Relaxed structures from a DFT study of the hcp Ru(0001) / 7.3 Cl atoms per nm² / CsCl-type NiAl(110) junction

They can include metastable forms and reference structures, such as a clean host or a free molecule. Learned potentials proposed many of the starting structures, and made any amorphous part.

The stack (Al35Cl6Ni35Ru67), relaxed in r2SCAN under constraints:
143
Lattice="7.0848 0 0 2.4468 11.5406 0 0 0 35" pbc="T T F"
Ru 3.029 0.592 6.5
Ru 0.493 1.479 6.5
Ru 5.041 2.367 6.5
Ru 2.504 3.255 6.5
Ru 7.052 4.143 6.5
Ru 4.515 5.03 6.5
Ru 1.979 5.918 6.5
Ru 6.527 6.806 6.5
Ru 3.99 7.694 6.5
Ru 8.538 8.581 6.5
Ru 6.001 9.469 6.5
Ru 3.465 10.357 6.5
Ru 8.013 11.244 6.5
Ru 0.003 0 8.635
Ru 4.551 0.888 8.635
Ru 2.014 1.776 8.635
Ru 6.562 2.663 8.635
Ru 4.026 3.551 8.635
Ru 1.489 4.439 8.635
Ru 6.037 5.327 8.635
Ru 3.5 6.214 8.635
Ru 8.048 7.102 8.635
Ru 5.512 7.99 8.635
Ru 2.975 8.878 8.635
Ru 7.523 9.765 8.635
Ru 4.986 10.653 8.635
Ru 3.026 0.598 10.764
Ru 0.485 1.488 10.786
Ru 5.038 2.365 10.771
Ru 2.501 3.262 10.776
Ru 7.051 4.143 10.776
Ru 4.518 5.028 10.781
Ru 1.983 5.918 10.758
Ru 6.528 6.794 10.761
Ru 3.992 7.685 10.766
Ru 8.53 8.577 10.755
Ru 6.006 9.469 10.773
Ru 3.457 10.358 10.763
Ru 8.005 11.26 10.774
Ru 7.063 0.014 12.927
Ru 2 1.787 12.899
Ru 6.546 2.667 12.938
Ru 4.028 3.556 12.911
Ru 1.493 4.447 12.947
Ru 6.032 5.334 12.932
Ru 3.508 6.195 12.937
Ru 8.047 7.088 12.907
Ru 5.521 7.964 12.907
Ru 2.968 8.847 12.882
Ru 7.55 9.774 12.893
Ru 4.982 10.671 12.878
Ru 4.534 0.889 12.957
Ru 8.521 8.568 14.946
Ru 6.008 9.483 14.887
Ru 3.512 10.333 14.927
Ru 2.953 0.603 14.997
Ru 0.469 1.526 15.018
Ru 5.014 2.363 15.04
Ru 2.492 3.25 15.035
Ru 7.054 4.152 15.045
Ru 1.977 5.959 15.002
Ru 6.544 6.781 14.995
Ru 4.008 7.689 15.003
Ru 4.531 5.017 15.121
Ru 7.966 11.238 15.057
Cl 4.638 9.249 16.79
Ni 3.496 6.122 17.029
Cl 8.447 9.799 17.042
Al 0.459 0.132 17.091
Al 3.984 1.139 17.16
Ni 1.711 2.136 17.18
Al 1.528 4.602 17.23
Al 6.388 2.752 17.318
Ru 3.968 3.607 17.305
Ru 6.095 5.354 17.268
Cl 6.691 7.582 18.158
Cl 3.066 7.474 18.694
Cl 6.676 11.312 18.922
Cl 3.393 10.656 19.177
Ni 0.44 1.314 19.332
Ni 7.497 3.71 19.31
Ni 5.039 1.975 19.45
Al 2.645 2.744 19.384
Al 5.074 4.383 19.446
Ni 2.666 5.267 19.455
Al 7.444 6.055 19.598
Ni 4.973 6.797 19.66
Al 6.311 2.726 21.366
Al 3.897 1.074 21.482
Ni 1.56 1.912 21.544
Ni 3.884 3.508 21.453
Al 1.541 4.38 21.464
Ni 6.215 5.248 21.497
Al 6.269 7.736 21.518
Al 3.962 11.002 21.471
Ni 6.246 0.305 21.592
Al 3.855 6.021 21.559
Ni 1.525 6.841 21.601
Ni 3.943 8.513 21.644
Al 8.615 9.309 21.552
Ni 6.286 10.161 21.701
Ni 2.696 0.274 23.536
Al 0.334 1.109 23.527
Ni 5.069 1.939 23.54
Al 2.706 2.742 23.519
Ni 7.42 3.566 23.475
Al 5.068 4.371 23.5
Ni 2.7 5.2 23.543
Al 7.433 6.022 23.531
Al 2.734 7.683 23.546
Ni 2.773 10.173 23.5
Al 7.512 10.998 23.541
Ni 5.094 6.834 23.578
Ni 7.455 8.489 23.59
Al 5.106 9.321 23.564
Ni 6.227 0.261 25.543
Al 3.871 1.085 25.543
Ni 1.516 1.91 25.543
Al 6.245 2.734 25.543
Ni 3.89 3.558 25.543
Al 1.534 4.383 25.543
Ni 6.263 5.207 25.543
Al 3.908 6.031 25.543
Ni 1.552 6.856 25.543
Al 6.282 7.68 25.543
Ni 3.926 8.504 25.543
Al 8.655 9.329 25.543
Ni 6.3 10.153 25.543
Al 3.944 10.977 25.543
Ni 2.685 0.261 27.56
Al 0.329 1.085 27.56
Ni 5.058 1.91 27.56
Al 2.703 2.734 27.56
Ni 7.432 3.558 27.56
Al 5.077 4.383 27.56
Ni 2.721 5.207 27.56
Al 7.45 6.031 27.56
Ni 5.095 6.856 27.56
Al 2.739 7.68 27.56
Ni 7.469 8.504 27.56
Al 5.113 9.329 27.56
Ni 2.758 10.153 27.56
Al 7.487 10.977 27.56

The stack (Al36Cl6Ni36Ru65, net moment 0.5 μB), relaxed in r2SCAN under constraints:
143
Lattice="7.0848 0 0 2.4468 11.5406 0 0 0 35" pbc="T T F"
Ru 3.029 0.592 6.5
Ru 0.493 1.479 6.5
Ru 5.041 2.367 6.5
Ru 2.504 3.255 6.5
Ru 7.052 4.143 6.5
Ru 4.515 5.03 6.5
Ru 1.979 5.918 6.5
Ru 6.527 6.806 6.5
Ru 3.99 7.694 6.5
Ru 8.538 8.581 6.5
Ru 6.001 9.469 6.5
Ru 3.465 10.357 6.5
Ru 8.013 11.244 6.5
Ru 0.003 0 8.635
Ru 4.551 0.888 8.635
Ru 2.014 1.776 8.635
Ru 6.562 2.663 8.635
Ru 4.026 3.551 8.635
Ru 1.489 4.439 8.635
Ru 6.037 5.327 8.635
Ru 3.5 6.214 8.635
Ru 8.048 7.102 8.635
Ru 5.512 7.99 8.635
Ru 2.975 8.878 8.635
Ru 7.523 9.765 8.635
Ru 4.986 10.653 8.635
Ru 3.03 0.593 10.775
Ru 0.494 1.48 10.777
Ru 5.042 2.363 10.773
Ru 2.501 3.254 10.764
Ru 7.047 4.145 10.763
Ru 4.511 5.038 10.772
Ru 1.973 5.919 10.761
Ru 6.517 6.813 10.769
Ru 3.988 7.694 10.775
Ru 8.533 8.592 10.773
Ru 6 9.477 10.776
Ru 3.466 10.365 10.777
Ru 8.016 11.251 10.777
Ru 4.554 0.883 12.928
Ru 2.018 1.768 12.946
Ru 6.556 2.672 12.928
Ru 4.021 3.546 12.915
Ru 1.476 4.436 12.896
Ru 6.033 5.339 12.917
Ru 3.486 6.219 12.925
Ru 8.038 7.108 12.889
Ru 5.505 7.99 12.93
Ru 2.976 8.893 12.888
Ru 7.525 9.773 12.927
Ru 4.987 10.664 12.933
Ru 2.453 11.533 12.947
Ru 5.046 2.362 14.943
Ru 2.513 3.278 14.948
Ru 3.062 0.591 15.024
Ru 0.477 1.519 14.996
Ru 7.024 4.17 14.958
Ru 4.521 5.005 14.966
Ru 1.901 5.96 14.952
Ru 6.508 6.834 14.971
Ru 3.97 7.698 15.038
Ru 8.556 8.563 15.006
Ru 6.006 9.496 15.024
Ru 3.5 10.324 15.04
Ru 8.025 11.247 15.036
Cl 3.424 4.196 17.095
Ni 7.907 7.193 17.14
Al 7.58 9.679 17.144
Al 3.193 6.463 17.195
Al 5.384 8.03 17.166
Al 2.605 11.31 17.211
Ni 2.933 8.843 17.261
Ni 5.028 10.46 17.252
Cl 7.416 2.051 17.357
Cl 7.168 5.116 17.59
Cl 3.286 1.068 17.664
Cl 5.234 3.074 19.167
Ni 6.556 8.784 19.211
Ni 8.871 10.288 19.246
Al 6.398 6.349 19.337
Ni 4.199 7.235 19.295
Al 1.812 7.84 19.292
Al 4.164 9.575 19.309
Ni 1.761 0.355 19.401
Ni 6.432 1.199 19.395
Al 6.67 11.262 19.353
Cl 1.719 3.55 19.721
Al 3.04 6.252 21.272
Ni 7.697 7.064 21.316
Al 5.354 7.963 21.334
Ni 2.983 8.733 21.304
Al 7.734 9.534 21.321
Ni 5.408 10.408 21.304
Al 2.975 11.225 21.288
Ni 5.291 0.448 21.43
Al 2.972 1.27 21.388
Ni 0.652 2.121 21.444
Al 5.346 2.952 21.366
Al 7.686 4.687 21.384
Ni 5.387 5.528 21.404
Ni 3.006 3.754 21.574
Ni 6.54 3.796 23.327
Al 1.835 7.906 23.346
Ni 6.565 8.726 23.342
Al 4.201 9.569 23.337
Ni 8.939 10.367 23.34
Ni 1.759 0.479 23.386
Al 6.513 1.305 23.37
Ni 4.15 2.146 23.352
Al 1.785 2.958 23.423
Al 4.194 4.644 23.381
Ni 1.826 5.45 23.356
Al 6.543 6.285 23.388
Ni 4.188 7.111 23.363
Al 6.571 11.189 23.38
Ni 5.325 0.489 25.377
Al 2.97 1.313 25.377
Ni 0.614 2.138 25.377
Al 5.344 2.962 25.377
Ni 2.988 3.786 25.377
Al 7.717 4.611 25.377
Ni 5.362 5.435 25.377
Al 3.006 6.259 25.377
Ni 7.736 7.084 25.377
Al 5.38 7.908 25.377
Ni 3.025 8.732 25.377
Al 7.754 9.556 25.377
Ni 5.398 10.381 25.377
Al 3.043 11.205 25.377
Ni 1.783 0.489 27.394
Al 6.512 1.313 27.394
Ni 4.157 2.138 27.394
Al 1.801 2.962 27.394
Ni 6.53 3.786 27.394
Al 4.175 4.611 27.394
Ni 1.819 5.435 27.394
Al 6.549 6.259 27.394
Ni 4.193 7.084 27.394
Al 1.838 7.908 27.394
Ni 6.567 8.732 27.394
Al 4.211 9.556 27.394
Ni 8.941 10.381 27.394
Al 6.585 11.205 27.394

One of the parted halves (Al7Cl6Ni7Ru65), relaxed in r2SCAN with the first 26 atoms held:
85
Lattice="7.0848 0 0 2.4468 11.5406 0 0 0 35" pbc="T T F"
Ru 3.029 0.592 6.5
Ru 0.493 1.479 6.5
Ru 5.041 2.367 6.5
Ru 2.504 3.255 6.5
Ru 7.052 4.143 6.5
Ru 4.515 5.03 6.5
Ru 1.979 5.918 6.5
Ru 6.527 6.806 6.5
Ru 3.99 7.694 6.5
Ru 8.538 8.581 6.5
Ru 6.001 9.469 6.5
Ru 3.465 10.357 6.5
Ru 8.013 11.244 6.5
Ru 0.003 0 8.635
Ru 4.551 0.888 8.635
Ru 2.014 1.776 8.635
Ru 6.562 2.663 8.635
Ru 4.026 3.551 8.635
Ru 1.489 4.439 8.635
Ru 6.037 5.327 8.635
Ru 3.5 6.214 8.635
Ru 8.048 7.102 8.635
Ru 5.512 7.99 8.635
Ru 2.975 8.878 8.635
Ru 7.523 9.765 8.635
Ru 4.986 10.653 8.635
Ru 3.028 0.597 10.787
Ru 0.492 1.482 10.782
Ru 5.048 2.357 10.778
Ru 2.504 3.251 10.763
Ru 7.054 4.137 10.759
Ru 4.517 5.032 10.763
Ru 1.979 5.926 10.767
Ru 6.52 6.812 10.763
Ru 3.991 7.693 10.764
Ru 8.523 8.585 10.772
Ru 5.999 9.473 10.782
Ru 3.458 10.361 10.774
Ru 8.002 11.252 10.788
Ru 7.074 0.001 12.92
Ru 2.006 1.779 12.92
Ru 4.029 3.539 12.876
Ru 1.499 4.438 12.874
Ru 6.048 5.336 12.875
Ru 3.504 6.226 12.912
Ru 8.031 7.118 12.934
Ru 5.507 7.993 12.929
Ru 2.956 8.862 12.875
Ru 4.981 10.649 12.924
Ru 4.542 0.879 12.967
Ru 6.569 2.654 12.953
Ru 7.513 9.766 12.953
Ru 2.54 3.326 14.965
Ru 7.09 4.168 14.971
Ru 4.555 4.985 14.952
Ru 1.985 5.947 15
Ru 6.492 6.836 15.035
Ru 3.986 7.758 14.991
Ru 8.509 8.602 15.012
Ru 5.986 9.473 15.005
Ru 3.42 10.293 14.958
Ru 8.033 11.221 15.03
Ru 3.012 0.543 15.089
Ru 0.473 1.439 15.067
Ru 5.038 2.374 15.053
Ni 1.996 2.089 16.986
Ni 1.548 4.48 17.031
Ni 5.983 5.209 17.029
Al 3.632 6.121 16.979
Al 6.646 2.786 17.137
Al 3.911 11.338 17.141
Al 4.22 1.162 17.216
Ni 3.995 3.595 17.151
Al 7.807 6.732 17.238
Cl 5.296 0.203 18.846
Al 2.433 3.235 19.026
Ni 7.217 4.174 18.956
Ni 2.438 5.671 18.992
Cl 4.058 10.361 19.005
Al 4.886 4.967 19.086
Cl 8.35 7.769 19.08
Ni 5.272 2.654 19.19
Cl 6.97 2.951 20.724
Cl 3.92 6.085 20.702
Cl 3.433 2.378 20.754

One of the parted halves (Al4Cl4Ni4Ru65), relaxed in r2SCAN with the first 26 atoms held:
77
Lattice="7.0848 0 0 2.4468 11.5406 0 0 0 35" pbc="T T F"
Ru 3.029 0.592 6.5
Ru 0.493 1.479 6.5
Ru 5.041 2.367 6.5
Ru 2.504 3.255 6.5
Ru 7.052 4.143 6.5
Ru 4.515 5.03 6.5
Ru 1.979 5.918 6.5
Ru 6.527 6.806 6.5
Ru 3.99 7.694 6.5
Ru 8.538 8.581 6.5
Ru 6.001 9.469 6.5
Ru 3.465 10.357 6.5
Ru 8.013 11.244 6.5
Ru 0.003 0 8.635
Ru 4.551 0.888 8.635
Ru 2.014 1.776 8.635
Ru 6.562 2.663 8.635
Ru 4.026 3.551 8.635
Ru 1.489 4.439 8.635
Ru 6.037 5.327 8.635
Ru 3.5 6.214 8.635
Ru 8.048 7.102 8.635
Ru 5.512 7.99 8.635
Ru 2.975 8.878 8.635
Ru 7.523 9.765 8.635
Ru 4.986 10.653 8.635
Ru 3.024 0.593 10.781
Ru 0.487 1.484 10.776
Ru 5.043 2.362 10.773
Ru 2.505 3.253 10.765
Ru 7.054 4.14 10.763
Ru 4.514 5.029 10.769
Ru 1.979 5.924 10.776
Ru 6.524 6.813 10.767
Ru 3.986 7.696 10.768
Ru 8.533 8.579 10.779
Ru 5.999 9.473 10.778
Ru 3.46 10.356 10.771
Ru 8.006 11.249 10.784
Ru 4.546 0.871 12.944
Ru 2.002 1.78 12.914
Ru 6.564 2.658 12.926
Ru 4.022 3.544 12.892
Ru 1.498 4.434 12.884
Ru 6.04 5.338 12.871
Ru 3.505 6.23 12.933
Ru 8.045 7.117 12.94
Ru 5.508 7.998 12.93
Ru 2.962 8.878 12.919
Ru 7.515 9.765 12.934
Ru 4.975 10.642 12.926
Ru 9.529 11.538 12.915
Ru 2.965 0.561 15.032
Ru 0.493 1.451 15.037
Ru 5.022 2.355 15.018
Ru 2.516 3.267 14.98
Ru 7.076 4.204 14.963
Ru 4.555 4.997 14.982
Ru 1.994 5.923 15.042
Ru 6.495 6.831 15.003
Ru 3.999 7.749 14.998
Ru 8.511 8.606 15.038
Ru 5.985 9.478 14.994
Ru 3.434 10.336 14.987
Ru 8.042 11.207 15.01
Ni 1.954 1.977 17.014
Al 6.536 2.871 17.026
Ni 1.481 4.374 17.029
Al 4.306 0.929 17.079
Ni 4.031 3.508 17.089
Ni 6.03 5.302 17.052
Al 3.61 5.987 17.053
Al 8.003 6.937 17.139
Cl 2.763 7.289 18.68
Cl 2.555 3.323 18.813
Cl 6.497 6.713 18.797
Cl 4.937 0.143 18.944

One of the parted halves (Al31Cl2Ni31), relaxed in r2SCAN with the first 28 atoms held:
64
Lattice="7.0848 0 0 2.4468 11.5406 0 0 0 35" pbc="T T F"
Al 4.161 0.694 25.312
Ni 1.806 1.518 25.312
Al 6.535 2.342 25.312
Ni 4.18 3.167 25.312
Al 1.824 3.991 25.312
Ni 6.553 4.815 25.312
Al 4.198 5.64 25.312
Ni 1.842 6.464 25.312
Al 6.572 7.288 25.312
Ni 4.216 8.113 25.312
Al 8.946 8.937 25.312
Ni 6.59 9.761 25.312
Al 4.234 10.586 25.312
Ni 8.964 11.41 25.312
Al 0.619 0.694 27.329
Ni 5.348 1.518 27.329
Al 2.993 2.342 27.329
Ni 7.722 3.167 27.329
Al 5.367 3.991 27.329
Ni 3.011 4.815 27.329
Al 7.74 5.64 27.329
Ni 5.385 6.464 27.329
Al 3.029 7.288 27.329
Ni 7.759 8.113 27.329
Al 5.403 8.937 27.329
Ni 3.048 9.761 27.329
Al 7.777 10.586 27.329
Ni 5.421 11.41 27.329
Cl 2.161 0.617 17.663
Cl 1.644 4.412 17.685
Al 0.566 0.841 19.318
Al 3.056 2.111 19.29
Al 5.391 3.969 19.349
Ni 7.731 3.265 19.416
Ni 3.019 4.444 19.357
Ni 5.439 1.623 19.5
Al 4.176 0.581 21.225
Al 4.182 5.687 21.151
Al 6.57 7.294 21.197
Al 8.95 8.931 21.208
Al 4.248 10.545 21.224
Ni 8.988 11.39 21.241
Ni 1.806 1.509 21.302
Ni 4.145 3.146 21.33
Al 1.8 4.033 21.348
Ni 6.554 4.883 21.342
Al 6.568 2.405 21.36
Ni 1.86 6.499 21.377
Ni 4.219 8.122 21.404
Ni 6.567 9.692 21.417
Al 0.605 0.682 23.29
Ni 5.328 1.522 23.276
Al 2.989 2.333 23.313
Al 5.365 4.003 23.292
Ni 3.031 4.812 23.318
Al 7.748 5.654 23.309
Ni 5.382 6.447 23.286
Al 3.029 7.288 23.3
Ni 7.757 8.117 23.316
Al 5.395 8.932 23.321
Ni 3.036 9.775 23.303
Al 7.785 10.589 23.284
Ni 5.417 11.421 23.29
Ni 7.732 3.161 23.35

One of the parted halves (Al7Cl5Ni7Ru65), relaxed in r2SCAN with the first 26 atoms held:
84
Lattice="7.0848 0 0 2.4468 11.5406 0 0 0 35" pbc="T T F"
Ru 3.029 0.592 6.5
Ru 0.493 1.479 6.5
Ru 5.041 2.367 6.5
Ru 2.504 3.255 6.5
Ru 7.052 4.143 6.5
Ru 4.515 5.03 6.5
Ru 1.979 5.918 6.5
Ru 6.527 6.806 6.5
Ru 3.99 7.694 6.5
Ru 8.538 8.581 6.5
Ru 6.001 9.469 6.5
Ru 3.465 10.357 6.5
Ru 8.013 11.244 6.5
Ru 0.003 0 8.635
Ru 4.551 0.888 8.635
Ru 2.014 1.776 8.635
Ru 6.562 2.663 8.635
Ru 4.026 3.551 8.635
Ru 1.489 4.439 8.635
Ru 6.037 5.327 8.635
Ru 3.5 6.214 8.635
Ru 8.048 7.102 8.635
Ru 5.512 7.99 8.635
Ru 2.975 8.878 8.635
Ru 7.523 9.765 8.635
Ru 4.986 10.653 8.635
Ru 3.028 0.591 10.777
Ru 0.488 1.472 10.776
Ru 5.045 2.358 10.767
Ru 2.501 3.252 10.757
Ru 7.054 4.141 10.752
Ru 4.513 5.035 10.763
Ru 1.978 5.928 10.767
Ru 6.521 6.815 10.765
Ru 3.984 7.701 10.773
Ru 8.536 8.584 10.779
Ru 6.001 9.475 10.781
Ru 3.457 10.357 10.784
Ru 8.011 11.246 10.792
Ru 4.541 0.874 12.93
Ru 2.002 1.778 12.91
Ru 6.569 2.663 12.911
Ru 4.02 3.541 12.877
Ru 1.499 4.439 12.864
Ru 6.043 5.338 12.865
Ru 3.506 6.233 12.925
Ru 8.036 7.119 12.948
Ru 5.508 7.996 12.928
Ru 2.951 8.869 12.93
Ru 4.983 10.645 12.927
Ru 7.517 9.763 12.959
Ru 9.521 11.534 12.964
Ru 7.081 4.174 14.945
Ru 4.549 4.986 14.95
Ru 2.988 0.576 15.004
Ru 0.493 1.486 15.045
Ru 5.04 2.394 14.97
Ru 2.526 3.285 14.979
Ru 1.988 5.933 15.009
Ru 6.495 6.831 15.042
Ru 3.984 7.701 14.994
Ru 8.506 8.57 15.024
Ru 6.012 9.475 14.986
Ru 3.491 10.274 15.036
Ru 7.987 11.231 15.111
Ni 1.98 1.936 17.01
Al 3.61 6.003 17.019
Al 0.03 0.027 17.135
Al 4.295 1.025 17.065
Al 6.625 2.853 17.082
Ni 4.048 3.518 17.07
Ni 1.529 4.443 17.051
Ni 5.965 5.187 17.054
Al 7.812 6.703 17.241
Cl 3.824 9.854 17.591
Ni 5.063 2.302 18.948
Al 2.562 3.201 18.91
Ni 7.335 4.049 18.981
Al 4.93 4.761 19.141
Ni 2.457 5.58 19.053
Cl 8.285 7.705 19.126
Cl 6.081 0.235 19.192
Cl 3.983 6.114 20.638
Cl 6.109 3.411 20.752

One of the parted halves (Al28ClNi28), relaxed in r2SCAN with the first 28 atoms held:
57
Lattice="7.0848 0 0 2.4468 11.5406 0 0 0 35" pbc="T T F"
Al 4.161 0.694 25.312
Ni 1.806 1.518 25.312
Al 6.535 2.342 25.312
Ni 4.18 3.167 25.312
Al 1.824 3.991 25.312
Ni 6.553 4.815 25.312
Al 4.198 5.64 25.312
Ni 1.842 6.464 25.312
Al 6.572 7.288 25.312
Ni 4.216 8.113 25.312
Al 8.946 8.937 25.312
Ni 6.59 9.761 25.312
Al 4.234 10.586 25.312
Ni 8.964 11.41 25.312
Al 0.619 0.694 27.329
Ni 5.348 1.518 27.329
Al 2.993 2.342 27.329
Ni 7.722 3.167 27.329
Al 5.367 3.991 27.329
Ni 3.011 4.815 27.329
Al 7.74 5.64 27.329
Ni 5.385 6.464 27.329
Al 3.029 7.288 27.329
Ni 7.759 8.113 27.329
Al 5.403 8.937 27.329
Ni 3.048 9.761 27.329
Al 7.777 10.586 27.329
Ni 5.421 11.41 27.329
Cl 3.37 1.84 19.489
Al 4.25 0.576 21.209
Al 4.201 5.652 21.217
Al 6.573 7.271 21.213
Al 8.949 8.936 21.215
Al 4.228 10.539 21.249
Al 6.567 2.344 21.256
Al 1.772 4.064 21.287
Ni 1.797 1.532 21.362
Ni 4.169 3.203 21.358
Ni 6.547 4.824 21.402
Ni 1.851 6.487 21.402
Ni 4.218 8.095 21.401
Ni 6.581 9.713 21.413
Ni 8.993 11.389 21.413
Al 0.639 0.695 23.293
Ni 5.338 1.503 23.286
Al 3.003 2.335 23.297
Ni 7.737 3.157 23.327
Al 5.367 3.976 23.287
Ni 3.023 4.802 23.311
Al 7.738 5.642 23.309
Ni 5.384 6.45 23.331
Al 3.032 7.284 23.306
Ni 7.756 8.105 23.327
Al 5.398 8.925 23.312
Ni 3.05 9.761 23.339
Al 7.792 10.564 23.307
Ni 5.445 11.416 23.282

One of the parted halves (Al3Cl2Ni4Ru65), relaxed in r2SCAN with the first 26 atoms held:
74
Lattice="7.0848 0 0 2.4468 11.5406 0 0 0 35" pbc="T T F"
Ru 3.029 0.592 6.5
Ru 0.493 1.479 6.5
Ru 5.041 2.367 6.5
Ru 2.504 3.255 6.5
Ru 7.052 4.143 6.5
Ru 4.515 5.03 6.5
Ru 1.979 5.918 6.5
Ru 6.527 6.806 6.5
Ru 3.99 7.694 6.5
Ru 8.538 8.581 6.5
Ru 6.001 9.469 6.5
Ru 3.465 10.357 6.5
Ru 8.013 11.244 6.5
Ru 0.003 0 8.635
Ru 4.551 0.888 8.635
Ru 2.014 1.776 8.635
Ru 6.562 2.663 8.635
Ru 4.026 3.551 8.635
Ru 1.489 4.439 8.635
Ru 6.037 5.327 8.635
Ru 3.5 6.214 8.635
Ru 8.048 7.102 8.635
Ru 5.512 7.99 8.635
Ru 2.975 8.878 8.635
Ru 7.523 9.765 8.635
Ru 4.986 10.653 8.635
Ru 3.026 0.594 10.777
Ru 0.49 1.48 10.771
Ru 5.041 2.362 10.77
Ru 2.501 3.258 10.765
Ru 7.053 4.144 10.77
Ru 4.513 5.034 10.774
Ru 1.977 5.927 10.773
Ru 6.523 6.811 10.764
Ru 3.988 7.696 10.775
Ru 8.533 8.58 10.781
Ru 6 9.472 10.772
Ru 3.457 10.357 10.773
Ru 8.008 11.249 10.779
Ru 7.079 0.001 12.918
Ru 4.549 0.862 12.928
Ru 2.003 1.781 12.918
Ru 6.577 2.661 12.911
Ru 4.016 3.547 12.886
Ru 1.501 4.45 12.9
Ru 6.04 5.347 12.892
Ru 3.494 6.231 12.946
Ru 8.037 7.106 12.931
Ru 5.511 7.993 12.942
Ru 2.959 8.876 12.928
Ru 7.511 9.769 12.94
Ru 4.976 10.633 12.912
Ru 2.941 0.571 15.004
Ru 0.502 1.448 15.031
Ru 5.025 2.396 14.956
Ru 2.523 3.264 14.982
Ru 7.06 4.201 15.001
Ru 4.549 4.988 14.979
Ru 6.513 6.82 15.008
Ru 3.981 7.746 15.016
Ru 8.516 8.59 14.994
Ru 5.98 9.466 14.99
Ru 3.444 10.33 14.985
Ru 8.045 11.201 15.037
Ru 1.949 5.952 15.051
Al 4.401 0.915 16.949
Ni 2.035 1.932 17.03
Al 6.598 2.749 17.035
Ni 1.528 4.358 17.04
Ni 6.032 5.132 17.043
Al 3.525 6.005 17.007
Ni 4.118 3.35 17.094
Cl 4.912 6.317 18.707
Cl 2.568 3.393 18.819

One of the parted halves (Al32Cl4Ni31), relaxed in r2SCAN with the first 28 atoms held:
67
Lattice="7.0848 0 0 2.4468 11.5406 0 0 0 35" pbc="T T F"
Al 4.161 0.694 25.312
Ni 1.806 1.518 25.312
Al 6.535 2.342 25.312
Ni 4.18 3.167 25.312
Al 1.824 3.991 25.312
Ni 6.553 4.815 25.312
Al 4.198 5.64 25.312
Ni 1.842 6.464 25.312
Al 6.572 7.288 25.312
Ni 4.216 8.113 25.312
Al 8.946 8.937 25.312
Ni 6.59 9.761 25.312
Al 4.234 10.586 25.312
Ni 8.964 11.41 25.312
Al 0.619 0.694 27.329
Ni 5.348 1.518 27.329
Al 2.993 2.342 27.329
Ni 7.722 3.167 27.329
Al 5.367 3.991 27.329
Ni 3.011 4.815 27.329
Al 7.74 5.64 27.329
Ni 5.385 6.464 27.329
Al 3.029 7.288 27.329
Ni 7.759 8.113 27.329
Al 5.403 8.937 27.329
Ni 3.048 9.761 27.329
Al 7.777 10.586 27.329
Ni 5.421 11.41 27.329
Cl 4.053 1.297 17.635
Cl 4.305 5.035 17.634
Cl 7.396 6.913 17.634
Cl 3.409 10.96 17.634
Al 0.439 0.697 19.238
Al 7.919 5.635 19.238
Al 2.913 2.295 19.263
Al 5.446 4.038 19.263
Ni 5.381 1.678 19.444
Ni 7.722 3.166 19.439
Ni 2.977 4.655 19.445
Al 4.156 0.637 21.239
Ni 1.762 1.424 21.245
Ni 6.597 4.908 21.245
Al 4.204 5.695 21.239
Al 6.562 7.343 21.22
Al 8.946 8.936 21.187
Al 4.245 10.531 21.22
Al 6.525 2.348 21.345
Ni 4.18 3.166 21.274
Al 1.834 3.984 21.345
Ni 1.86 6.486 21.313
Ni 8.947 11.386 21.314
Ni 4.212 8.131 21.426
Ni 6.596 9.743 21.426
Al 0.609 0.682 23.297
Ni 5.332 1.535 23.311
Al 2.989 2.326 23.282
Ni 7.722 3.166 23.288
Al 5.371 4.007 23.282
Ni 3.028 4.798 23.311
Al 7.751 5.651 23.297
Ni 5.398 6.457 23.303
Al 3.032 7.281 23.311
Ni 7.775 8.11 23.307
Al 5.403 8.937 23.319
Ni 3.031 9.763 23.307
Al 7.775 10.592 23.312
Ni 5.409 11.416 23.303

One of the parted halves (Al3Cl4Ni4Ru65), relaxed in r2SCAN with the first 26 atoms held:
76
Lattice="7.0848 0 0 2.4468 11.5406 0 0 0 35" pbc="T T F"
Ru 3.029 0.592 6.5
Ru 0.493 1.479 6.5
Ru 5.041 2.367 6.5
Ru 2.504 3.255 6.5
Ru 7.052 4.143 6.5
Ru 4.515 5.03 6.5
Ru 1.979 5.918 6.5
Ru 6.527 6.806 6.5
Ru 3.99 7.694 6.5
Ru 8.538 8.581 6.5
Ru 6.001 9.469 6.5
Ru 3.465 10.357 6.5
Ru 8.013 11.244 6.5
Ru 0.003 0 8.635
Ru 4.551 0.888 8.635
Ru 2.014 1.776 8.635
Ru 6.562 2.663 8.635
Ru 4.026 3.551 8.635
Ru 1.489 4.439 8.635
Ru 6.037 5.327 8.635
Ru 3.5 6.214 8.635
Ru 8.048 7.102 8.635
Ru 5.512 7.99 8.635
Ru 2.975 8.878 8.635
Ru 7.523 9.765 8.635
Ru 4.986 10.653 8.635
Ru 3.029 0.593 10.774
Ru 0.487 1.478 10.776
Ru 5.037 2.362 10.775
Ru 2.507 3.257 10.768
Ru 7.051 4.142 10.764
Ru 4.518 5.031 10.771
Ru 1.981 5.924 10.765
Ru 6.524 6.806 10.76
Ru 3.988 7.695 10.772
Ru 8.531 8.583 10.778
Ru 6.006 9.472 10.771
Ru 3.457 10.361 10.77
Ru 8.006 11.248 10.785
Ru 2.004 1.781 12.891
Ru 6.566 2.657 12.922
Ru 4.018 3.554 12.896
Ru 1.507 4.438 12.893
Ru 6.04 5.34 12.891
Ru 3.507 6.224 12.941
Ru 8.043 7.106 12.937
Ru 5.516 7.995 12.921
Ru 2.964 8.874 12.911
Ru 7.517 9.762 12.95
Ru 4.979 10.631 12.922
Ru 9.523 11.537 12.935
Ru 4.545 0.87 12.95
Ru 2.939 0.572 14.985
Ru 0.498 1.469 15.003
Ru 5.053 2.364 15.01
Ru 2.513 3.252 15.002
Ru 7.078 4.165 14.991
Ru 4.538 5.02 15.013
Ru 1.981 5.944 15.002
Ru 6.529 6.831 14.992
Ru 3.969 7.729 15.017
Ru 8.529 8.55 14.984
Ru 5.977 9.444 14.984
Ru 3.475 10.337 14.975
Ru 8.031 11.196 15.071
Ni 1.989 1.942 17.019
Ni 4.067 3.484 17.017
Ni 1.586 4.486 16.99
Ni 6.107 5.192 17.002
Al 4.21 1.047 17.065
Al 6.559 2.831 17.106
Al 3.672 6.183 17.134
Cl 7.892 10.896 17.721
Cl 5.36 6.616 18.572
Cl 2.071 5.824 18.7
Cl 0.636 1.981 18.837
